Relaxed structures: amorphous Si58Al30Zr12 oxide

A learned potential made each cell by melting and quenching, and DFT then relaxed it at 0 K.

A cell of the glass, with its volume free (Al10O65Si20Zr5), relaxed in r2SCAN+rVV10:
100
Lattice="11.1343 0 0 0 11.1343 0 0 0 11.1343" pbc="T T T"
O 7.137 2.273 0.328
O 1.476 7.068 0.331
Si 7.775 3.695 0.929
Zr 0.342 2.675 1.107
O 6.29 6.776 1.062
Si 7.107 8.232 1.068
O 6.033 9.402 1.108
Zr 6.032 0.243 1.205
O 0.522 4.722 1.172
Si 0.329 10.474 1.168
O 2.199 2.153 1.417
O 9.305 3.562 1.531
O 10.771 9.061 1.591
O 10.5 0.578 1.762
Al 0.792 7.674 1.753
O 7.849 0.263 2.023
O 1.716 10.443 2.016
O 6.75 4.233 2.06
O 4.545 1.011 2.207
O 10.506 6.83 2.372
O 7.949 7.982 2.423
Si 3.265 1.915 2.612
Si 9.189 0.347 2.838
Zr 10.345 4.935 3.006
Al 9.57 8.28 2.995
O 3.816 3.375 3.069
Zr 6.785 5.973 3.073
O 1.839 7.688 3.117
O 0.198 2.898 3.209
O 8.597 5.603 3.567
O 9.446 10.073 3.618
Si 1.993 10.666 3.636
O 2.436 1.094 3.774
O 9.201 1.581 3.877
O 3.446 5.808 4.039
O 3.25 9.779 4.162
Si 4.053 4.316 4.347
Si 2.114 6.678 4.295
O 6.168 7.365 4.398
Si 10.442 2.42 4.495
O 0.826 5.67 4.525
O 0.756 10.186 4.524
O 5.678 4.659 4.57
O 9.844 7.922 4.774
O 10.171 3.933 5.046
Al 10.373 9.647 5.164
O 11.035 1.44 5.628
O 3.45 3.644 5.619
O 2.459 7.702 5.693
Si 6.202 8.271 5.718
Si 3.307 9.274 5.69
O 7.569 9.13 5.783
O 7.806 5.237 6.03
O 4.856 9.05 5.983
Si 6.4 4.409 6.107
Al 0.258 4.867 6.093
O 6.511 2.813 6.198
Zr 8.673 6.986 6.305
O 9.844 9.886 6.749
O 2.305 1.705 6.93
O 1.939 5.439 6.87
O 10.352 5.99 6.941
O 2.728 10.146 6.864
O 7.564 0.657 7.036
Si 0.684 1.754 7.004
O 6.554 7.309 6.993
O 0.68 3.414 7.082
Al 2.574 3.618 7.087
Al 8.189 10.216 7.118
Si 6.357 1.646 7.34
O 5.47 4.973 7.257
Si 2.337 6.959 7.332
O 4.919 0.933 7.41
Al 3.298 0.447 7.728
O 3.793 7.16 7.908
O 1.097 7.61 8.087
O 0.163 0.849 8.228
Al 5.381 6.455 8.154
Al 10.819 6.675 8.536
O 3.332 3.629 8.596
O 9.145 7.373 8.555
O 7.638 9.504 8.622
O 6.579 2.45 8.779
O 2.538 0.46 9.315
O 6.647 7.066 9.418
Si 7.914 8.141 9.355
Si 0.998 0.684 9.655
O 4.881 5.507 9.803
O 0.158 5.557 9.769
Si 3.841 4.231 9.952
Si 5.992 2.165 10.235
O 0.505 2.037 10.421
O 5.567 0.626 10.472
O 4.789 3.153 10.722
Al 6.367 5.842 10.684
O 0.491 10.636 10.714
O 2.573 4.744 10.808
O 7.661 4.724 10.812
Si 1.186 5.56 11.007
O 8.17 8.318 10.965

A cell of the glass, with its volume free (Al10O63Si20Zr4), relaxed in r2SCAN+rVV10:
97
Lattice="11.2951 0 0 0 11.2951 0 0 0 11.2951" pbc="T T T"
O 4.294 0.406 0.046
O 6.958 0.181 0.122
O 8.864 7.928 0.25
Si 5.602 10.682 0.166
O 1.975 1.479 0.35
Si 8.067 6.481 0.367
Al 9.949 4.355 0.456
O 3.533 6.107 0.581
O 9.43 10.391 0.843
O 2.41 9.97 1.226
O 10.925 5.545 1.35
O 9.099 3.281 1.514
Zr 1.799 5.607 1.472
Si 9.093 8.862 1.525
Al 7.972 11.245 1.477
O 2.214 3.724 1.741
O 5.207 10.366 1.823
Al 3.567 11.113 1.766
Si 2.009 2.136 1.881
Si 4.537 6.224 1.853
O 5.601 5.039 2.019
O 8.13 6.177 1.979
O 5.229 7.665 2.044
O 7.667 9.522 2.132
O 7.868 1.177 2.622
O 3.186 1.258 2.59
O 10.046 8.218 2.602
O 0.639 1.929 2.72
Al 6.043 8.987 2.704
Si 8.594 2.598 2.838
Al 10.447 6.493 2.773
Al 7.002 5.287 2.996
O 3.338 6.1 3.018
O 0.929 6.572 3.164
O 7.412 3.569 3.588
O 9.685 2.372 3.981
O 9.759 5.541 4.066
Si 11.287 2.252 4.183
O 6.584 6.149 4.427
O 6.139 8.823 4.406
O 0.395 3.759 4.719
Zr 2.27 6.571 4.736
Al 6.529 2.826 4.928
O 4.931 3.288 5.107
Si 5.928 7.416 5.143
O 0.292 1.086 5.214
Si 10.65 4.918 5.254
O 4.337 7.214 5.539
O 1.759 8.267 5.674
O 7.293 1.649 5.835
O 2.962 5.032 5.842
O 0.295 6.15 5.831
Si 3.925 3.787 6.265
O 9.687 4.319 6.415
O 6.507 7.341 6.704
Al 11.167 0.52 6.778
O 3.019 2.552 6.774
Zr 0.175 8.045 6.766
O 7.901 10.469 6.763
O 10.828 10.044 6.851
Si 7.879 0.753 7.036
O 9.183 8.019 7.091
O 9.554 1.075 7.369
O 4.811 4.496 7.455
Zr 4.332 6.404 7.478
Al 9.216 9.751 7.635
Si 7.842 7.274 7.661
O 1.01 1.179 7.909
Si 9.359 4.647 7.986
O 8.15 5.735 7.962
Si 2.129 2.298 8.099
O 2.539 6.715 8.22
O 7.396 1.15 8.521
O 1.526 3.715 8.614
O 10.734 5.292 8.582
O 0.413 7.935 8.705
O 8.999 3.378 8.84
O 7.408 8.132 8.971
Al 8.982 1.697 9.062
O 4.967 7.294 9.098
O 3.201 1.843 9.266
O 9.436 9.944 9.336
Si 1.624 7.177 9.463
Si 0.501 4.526 9.552
Si 6.133 7.913 9.972
O 2.431 10.715 9.962
O 1.267 5.802 10.316
O 9.863 0.964 10.386
Si 2.915 0.866 10.474
O 2.124 8.175 10.636
O 5.612 9.332 10.619
Si 10.106 10.685 10.565
O 11.165 3.656 10.72
O 8.785 5.316 10.873
O 0.215 10.017 10.975
O 6.587 6.861 11.109
Si 1.781 9.692 11.059
